Relaxed surfaces of NbBiO5 (Cc)

Miller indices refer to the conventional cell with roughly a = 13.1 Å, b = 5.0 Å, c = 5.7 Å, beta = 104.3°. A slab's termination, or an adsorbate's site, needn't be the most stable one. Unless it was free, the lattice is the bulk crystal's, which may come from another functional.

A (20-1) slab (12 Bi, 12 Nb and 60 O atoms), relaxed in r2SCAN with the first 38 atoms held:
84
Lattice="7.9975 0 0 -3.0712 9.4242 0 0 0 29.0445" pbc="T T F"
O 0.276 2.375 12.053
O 3.117 3.088 12.145
O -1.26 7.088 12.053
O 1.581 7.8 12.145
O 2.157 0.462 12.224
O 0.622 5.174 12.224
O 5.242 1.2 12.269
O 3.706 5.912 12.269
O 5.994 4.089 12.377
O 4.458 8.802 12.377
Nb 0.006 3.879 13.355
Nb -1.53 8.591 13.355
Bi 4.731 2.804 13.48
Bi 3.195 7.516 13.48
O 6.68 2.498 14.431
O 5.145 7.21 14.431
O 1.399 3.596 14.522
O -0.137 8.308 14.522
O 0.612 0.44 14.602
O 3.539 1.661 14.647
O -0.924 5.153 14.602
O 2.003 6.374 14.647
O 4.313 4.482 14.755
O 2.778 9.194 14.755
Nb 7.348 1.124 15.733
Nb 5.813 5.836 15.733
Bi 4.071 0.064 15.858
Bi 2.535 4.776 15.858
O 5.466 1.461 16.808
O 3.93 6.173 16.808
O 0.309 2.173 16.9
O -1.226 6.885 16.9
O 2.434 0.285 17.024
O 5.812 4.259 16.979
O 0.899 4.997 17.024
O 4.276 8.971 16.979
O 3.186 3.174 17.132
O 1.651 7.887 17.132
O 1.659 8.833 4.67
O 2.172 9.04 5.725
O 3.247 7.728 6.131
O 3.156 5.145 7.202
O 3.718 7.842 7.331
O 5.838 1.794 7.397
O 0.882 9.076 7.52
Nb 4.877 0.846 8.553
Nb 3.396 6.047 8.639
Bi -0.49 3.686 8.747
Bi -1.719 8.648 8.652
O 5.008 7.154 9.479
O 3.387 1.594 9.598
O 4.308 4.699 9.649
O 1.761 6.215 9.585
O 2.897 9.212 9.735
O 1.285 3.354 9.81
O 6.278 2.497 9.892
O -0.171 8.13 9.917
O 0.71 0.718 9.987
O -0.854 5.39 10.009
Nb 2.151 2.101 10.909
Nb 0.591 6.785 10.967
Bi 5.393 5.682 11.128
Bi 6.92 0.979 11.15
Nb 5.201 2.954 18.055
Bi 1.885 1.807 18.239
Bi 0.354 6.585 18.232
Nb 3.689 7.724 18.205
O 6.752 2.55 18.996
O 3.879 1.652 19.137
O 2.381 6.267 19.097
O 5.13 7.333 19.226
O 0.052 8.199 19.432
O 4.64 4.174 19.573
O 2.873 8.85 19.573
O 0.956 0.784 19.739
O 1.549 3.399 19.715
O -0.45 5.447 19.789
Nb 2.937 4.738 20.09
Nb 4.722 0.549 20.517
Bi -0.523 3.528 20.639
Bi -1.542 8.444 20.727
O 5.726 1.699 21.426
O 0.316 9.423 21.652
O 2.877 5.095 21.768

A (20-1) slab (6 Bi, 6 Nb and 30 O atoms), relaxed in r2SCAN with the first 19 atoms held:
42
Lattice="4.956 0 0 2.478 7.604 0 0 0 29.2602" pbc="T T F"
O 2.173 5.427 12.145
O 4.449 0.746 12.236
O 4.727 6.624 12.316
O 1.995 2.181 12.361
O 4.509 3.792 12.468
Nb 3.687 5.637 13.447
Bi 3.678 2.192 13.571
O 2.783 3.951 14.522
O 2.985 6.873 14.614
O 2.961 0.705 14.738
O 5.185 5.147 14.693
O 5.403 2.315 14.846
Nb 6.225 4.16 15.824
Bi 1.278 0.716 15.949
O 2.173 2.475 16.9
O 1.971 5.397 16.991
O 4.727 3.671 17.071
O 4.473 6.832 17.115
O 4.509 0.839 17.223
O 1.605 0.307 7.41
O 0.579 1.154 7.399
O 2.821 2.991 7.41
Nb 2.062 1.971 8.617
Bi 3.735 5.171 8.812
O 5.488 2.57 9.649
O 2.978 0.647 9.747
O 2.881 3.583 9.906
O 2.79 6.713 9.894
O 5.411 5.343 10.101
Nb 6.275 7.137 10.989
Bi 1.259 3.72 11.243
Nb 3.654 2.658 18.128
Bi 6.133 6.754 18.403
O 2.873 1.107 19.326
O 3.033 3.945 19.325
O 5.343 2.552 19.453
O 5.546 5.554 20.12
O 3.025 6.96 20.113
Nb 1.353 1.032 20.557
O 4.984 2.491 20.882
Bi 3.747 5.051 20.925
O 2.093 0.879 22.105

A (001) slab (4 Bi, 4 Nb and 20 O atoms), relaxed in r2SCAN with the first 11 atoms held:
28
Lattice="4.956 0 0 2.478 6.6513 0 0 0 25.4052" pbc="T T F"
Bi 3.678 2.914 10.7
O 4.449 0.948 10.801
Nb 6.225 5.9 10.869
O 5.403 3.911 11.504
O 4.727 6.449 12.09
O 2.961 2.707 12.579
O 2.173 5.49 12.826
Bi 6.234 3.581 13.418
O 5.463 1.615 13.519
Nb 3.687 6.567 13.586
O 4.509 4.578 14.222
O 3.294 4.575 6.93
O 0.676 0.519 7.871
Bi 1.296 2.534 7.915
Nb 3.7 5.472 8.371
O 4.5 3.285 8.812
O 5.474 5.805 9.113
O 2.071 2.068 9.733
O 2.822 4.912 10.05
O 2.672 0.522 14.776
O 1.923 3.442 15.342
O 2.778 6.168 15.381
Nb 3.811 0.396 16.223
Bi 3.676 4.187 16.238
O 4.304 2.06 16.664
O 4.756 6.391 17.426
O 6.823 5.684 17.725
O 5.544 5.608 18.326

A (111) slab (16 Bi, 16 Nb and 80 O atoms), relaxed in r2SCAN with the first 44 atoms held:
112
Lattice="7.476 0 0 0.9114 14.1666 0 0 0 28.3151" pbc="T T F"
O 0.956 2.269 12.153
O 0.553 5.277 12.234
O 1.411 9.352 12.153
O 1.009 12.36 12.234
Nb 6.633 2.132 12.437
Nb 7.089 9.215 12.437
Nb 2.935 2.151 12.479
O 3.146 3.978 12.479
Nb 3.391 9.234 12.479
O 3.602 11.061 12.479
O 2.284 0.037 12.858
O 2.739 7.12 12.858
O 4.684 1.556 13.265
O 5.293 5.741 13.266
O 5.14 8.64 13.265
O 5.749 12.824 13.266
O 7.072 0.523 13.94
O 7.527 7.607 13.94
O 6.64 3.171 14.158
O 7.096 10.254 14.158
O 2.185 2.13 14.541
O 2.64 9.214 14.541
Bi 5.188 0.044 14.768
Bi 1.501 0.068 14.821
Bi 5.643 7.128 14.768
Bi 1.957 7.151 14.821
O 1.724 5.051 14.864
O 2.18 12.134 14.864
O 4.241 3.791 15.536
O 4.697 10.875 15.536
O 3.839 6.799 15.618
O 4.294 13.882 15.618
Nb 2.443 3.654 15.821
Nb 2.898 10.738 15.821
Nb 6.221 3.673 15.863
O 6.432 5.5 15.863
Nb 6.677 10.756 15.863
O 6.888 12.583 15.863
O 5.569 1.559 16.242
O 6.025 8.642 16.242
O 0.647 0.18 16.65
O 0.493 3.079 16.649
O 1.103 7.263 16.65
O 0.949 10.162 16.649
O 8.326 13.914 7.421
O 3.541 6.257 7.823
Bi 3.446 11.344 7.794
O 4.156 13.345 7.829
Bi 2.852 4.113 7.858
Bi 6.645 4.189 7.932
O 3.156 8.978 7.925
O 2.683 1.905 7.962
Bi 7.292 11.361 7.958
O 5.386 10.758 8.215
O 4.78 3.676 8.417
O 5.802 7.747 8.509
O 7.434 2.449 8.686
O 5.235 0.813 8.834
Nb 7.155 0.58 8.945
Nb 3.853 7.68 8.906
Nb 3.385 0.605 8.993
O 7.867 9.502 8.988
Nb 7.468 7.795 9.394
O 6.975 5.584 9.528
O 7.423 12.681 9.564
O 2.596 11.364 9.696
O 2.086 4.234 9.777
O 1.809 7.132 9.761
O 1.425 0.082 9.887
O 4.302 6.043 10.553
O 4.744 13.121 10.577
O 3.365 1.667 10.812
O 3.801 8.706 10.786
O 6.766 7.725 11.147
O 6.388 0.639 11.229
Bi 2.373 5.554 11.301
Bi 2.8 12.666 11.282
O 5.861 3.451 11.371
Bi 6.12 5.477 11.445
O 6.398 10.592 11.474
Bi 6.614 12.766 11.458
O 2.52 4.934 17.409
O 2.967 12.014 17.415
O 2.813 2.327 17.496
O 3.285 9.409 17.489
O 5.667 3.638 17.968
O 6.131 10.724 17.989
Bi 1.028 1.558 18.06
Bi 1.509 8.634 18.06
Bi 4.9 1.484 18.294
Bi 5.381 8.553 18.31
O 5.881 6.359 18.698
O 6.308 13.455 18.793
Nb 2.387 5.336 19.141
Nb 2.82 12.428 19.141
O 6.935 1.609 19.246
O 2.557 7.206 19.249
O 7.413 8.655 19.235
O 2.066 0.129 19.256
Nb 6.079 4.768 19.434
O 0.592 4.691 19.54
Nb 6.51 11.837 19.469
O 1.027 11.787 19.552
O 3.916 4.618 19.854
O 4.362 11.74 19.865
O 6.495 10.441 21.25
O 6.045 3.537 21.26
O 5.932 5.712 21.4
O 6.542 11.733 21.562
O 5.896 4.569 22.116
O 4.808 10.181 22.226
O 4.69 11.305 22.619

A (40-1) slab (8 Bi, 8 Nb and 40 O atoms), relaxed in r2SCAN with the first 26 atoms held:
56
Lattice="4.956 0 0 2.478 11.5783 0 0 0 28.931" pbc="T T F"
O 6.987 10.817 12.074
Nb 1.269 2.842 12.162
O 2.985 5.812 12.173
Bi 6.156 8.905 12.423
O 2.173 0.863 12.451
O 5.439 7.07 12.876
O 4.727 1.883 13.098
O 2.925 8.494 13.635
Nb 3.687 0.519 13.724
O 1.971 3.49 13.734
Bi 3.756 6.583 13.984
O 5.261 10.118 14.012
O 4.473 4.747 14.437
O 2.707 11.139 14.659
O 2.031 6.171 15.197
O 2.985 1.167 15.296
Nb 3.747 9.775 15.285
Bi 1.2 4.26 15.546
O 4.651 7.796 15.573
O 5.439 2.425 15.998
O 2.249 8.816 16.221
O 2.925 3.849 16.758
Nb 6.165 7.452 16.846
O 4.449 10.423 16.857
Bi 3.756 1.938 17.107
O 5.261 5.473 17.135
O 5.217 7.684 7.551
O 6.024 8.789 7.675
Bi 1.223 4.64 7.827
O 1.951 2.714 7.936
O 4.405 4.171 8.836
O 3.616 9.857 9.106
Bi 3.546 2.082 9.219
Nb 4.965 8.574 9.38
O 2.059 5.389 9.542
O 2.94 0.121 9.701
O 4.35 6.83 9.904
O 6.564 8.472 10.415
O 0.472 1.578 10.461
Nb 3.633 5.221 10.553
Bi 3.706 11.266 10.792
O 2.78 3.155 10.89
O 4.421 9.382 11.358
O 5.167 4.177 11.48
O 2.655 6.673 17.87
O 4.487 0.254 17.977
O 5.513 8.477 18.371
O 2.106 1.45 18.523
Nb 3.77 5.266 18.557
O 4.592 3.24 18.688
Bi 3.791 10.972 18.749
O 5.949 9.523 19.071
Nb 1.298 2.895 19.605
O 2.401 4.371 19.694
O 4.702 5.984 19.797
O 0.981 2.145 21.113
